Trigonal Ti2Nb3Fe from first principles

This crystal was built from Ti2V3Fe (R-3m; itself a constructed crystal) by replacing V by Nb.

Structure relaxed by r2SCAN in our DFT code. Also run on that structure: RPA@r2SCAN (VASP). Relaxed separately: the hybrid HSE06 (our DFT code) and PBEsol (our DFT code).

Computing times, on virtual CPUs of a shared AMD EPYC server
Method | k-points | One run
r2SCAN (our DFT code) | 9×9×9 | 58 s on 1 CPU
PBEsol (our DFT code) | 9×9×9 | 44 s on 1 CPU
revTPSS (VASP) | 9×9×9 | not given
MS1 (VASP) | 9×9×9 | not given
HSE06 (our DFT code) | 7×7×7 | 43 s on 4 CPUs
RPA@r2SCAN (VASP) | n/a | not given
One run is the wall time to compute the 6-atom cell from scratch, at fixed geometry with those k-points, plus any analysis of its bands, orbitals and charges, which differs between methods. The RPA's time for a cell covers about twenty starts of its program, on the primitive cell and several k-meshes, which count as one run.

The properties listed below are for a state with no moment on Fe. The RPA's numerical error is about 5 meV per atom in a crystal with a clear gap and 15 in one without, or at times three times that, so it doesn't resolve smaller differences. Its formation energies count from magnetic elements whose own energies can be 0.1 to 0.2 eV per atom off. HSE06 tends to make a metal's bands too wide and its moments too large, so a GGA is often nearer to measurement. The density of states is a broadened average over interpolated bands, and can be 20% or more from the value at the Fermi level itself.

Trigonal, R-3m (No. 166, hexagonal axes), with a = 5.519 Å, c = 11.595 Å
Ti 6c (0, 0, 0.3771)
Nb 9d (0, 1/2, 1/2)
Fe 3a (0, 0, 0)

At 0 K, r2SCAN finds no imaginary vibration at the zone centre. In r2SCAN it is unstable against its elements.

Property | Method and value
Formation energy (eV/atom) | r2SCAN gives 0.102, HSE06 gives 0.217, PBEsol gives 0.022, RPA@r2SCAN gives 0.069
Volume per atom (Å³) | r2SCAN gives 16.99, HSE06 gives 16.79, PBEsol gives 16.58
Bulk modulus (GPa) | PBEsol gives 167
Density of states within 0.4 eV of E_F (states/eV per atom) | r2SCAN gives 0.80, HSE06 gives 0.52, PBEsol gives 0.92
Shear modulus (GPa) | PBEsol gives 56
Debye temperature from elasticity (K) | PBEsol gives 366

It has no band gap in r2SCAN, and the states at the Fermi level are mainly Ti d and Nb d. It has none in HSE06 either.